Relaxed point defects in Te9Zn7In2 (R3m)

Each is one defect in a periodic cell, named by the atoms that it adds and removes. Nearby atoms may have rearranged, and its site needn't be the most stable one. Unless it was free, the lattice is the bulk crystal's, which may come from another functional.

One interstitial H atom (HIn12Te54Zn42), relaxed in r2SCAN with the lattice free:
109
Lattice="6.4857 3.7446 0 -6.4857 3.7446 0 0 -2.4958 65.2839" pbc="T T T"
Te 2.033 3.658 0.064
Te -2.158 3.888 0.064
Te 0.136 7.403 0.064
Zn 0.031 -0.026 2.718
Zn 2.138 3.719 2.718
Zn -2.158 3.766 2.718
Te -4.302 2.476 3.592
Te -0.015 2.476 3.592
Te 4.327 2.508 3.592
Zn -4.315 2.483 6.244
Zn -0.002 2.483 6.244
Zn 4.327 2.493 6.244
Te -2.158 1.238 7.134
Te 2.165 1.238 7.118
Te 0.004 4.983 7.118
Zn -2.158 1.238 9.783
Zn 2.165 1.238 9.77
Zn 0.003 4.983 9.77
Te 0.005 -0.011 10.653
Te -2.158 3.736 10.653
Te 2.164 3.733 10.653
Zn 0.005 -0.011 13.303
Zn -2.158 3.736 13.303
Zn 2.164 3.734 13.303
Te -4.32 2.486 14.182
Te 0.003 2.486 14.182
Te 4.327 2.487 14.182
Zn -4.32 2.486 16.832
Zn 0.003 2.486 16.832
Zn 4.327 2.486 16.832
Te -2.158 1.238 17.711
Te 2.165 1.238 17.71
Te 0.003 4.983 17.71
Zn -2.158 1.238 20.361
Zn 2.165 1.238 20.361
Zn 0.003 4.983 20.361
Te 0.004 -0.01 21.24
Te -2.158 3.735 21.24
Te 2.165 3.735 21.24
Zn 0.004 -0.01 23.89
Zn -2.158 3.735 23.89
Zn 2.165 3.735 23.89
Te -4.32 2.487 24.769
Te 0.003 2.487 24.769
Te 4.327 2.487 24.769
Zn -4.32 2.486 27.419
Zn 0.003 2.486 27.419
Zn 4.327 2.487 27.419
Te -2.158 1.238 28.298
Te 2.165 1.238 28.298
Te 0.003 4.983 28.298
Zn -2.158 1.238 30.949
Zn 2.165 1.238 30.949
Zn 0.003 4.983 30.949
Te 0.003 -0.01 31.828
Te -2.158 3.735 31.828
Te 2.165 3.735 31.828
Zn 0.003 -0.01 34.478
Zn -2.158 3.735 34.478
Zn 2.165 3.735 34.478
Te -4.32 2.486 35.357
Te 0.003 2.486 35.357
Te 4.327 2.487 35.357
Zn -4.32 2.486 38.008
Zn 0.003 2.486 38.008
Zn 4.327 2.486 38.008
Te -2.158 1.238 38.887
Te 2.165 1.238 38.887
Te 0.004 4.983 38.887
Zn -2.158 1.239 41.538
Zn 2.165 1.238 41.538
Zn 0.004 4.983 41.538
Te 0.003 -0.01 42.417
Te -2.158 3.735 42.417
Te 2.166 3.734 42.417
Zn 0.002 -0.011 45.069
Zn -2.158 3.737 45.069
Zn 2.167 3.734 45.069
Te -4.32 2.486 45.941
Te 0.003 2.486 45.941
Te 4.327 2.486 45.951
Zn -4.32 2.486 48.579
Zn 0.003 2.486 48.579
Zn 4.327 2.486 48.594
Te -2.158 1.245 49.575
Te 2.159 1.235 49.575
Te 0.01 4.979 49.575
In -4.32 2.488 52.072
In 0.003 2.488 52.072
In 4.327 2.487 52.051
Te -0.007 -0.016 54.224
Te -2.158 3.746 54.224
Te 2.176 3.729 54.224
In -4.321 2.486 55.929
In 0.004 2.486 55.929
In 4.327 2.487 55.957
Te -2.158 1.236 57.867
Te 2.167 1.239 57.867
Te 0.002 4.984 57.867
In -4.321 2.487 59.731
In 0.004 2.487 59.731
In 4.327 2.487 59.893
Te 0.116 0.055 61.502
Te -2.158 3.605 61.501
Te 2.053 3.8 61.502
H 4.327 2.486 62.794
In -4.32 2.488 63.529
In 0.003 2.488 63.529
In 4.327 2.487 64.5
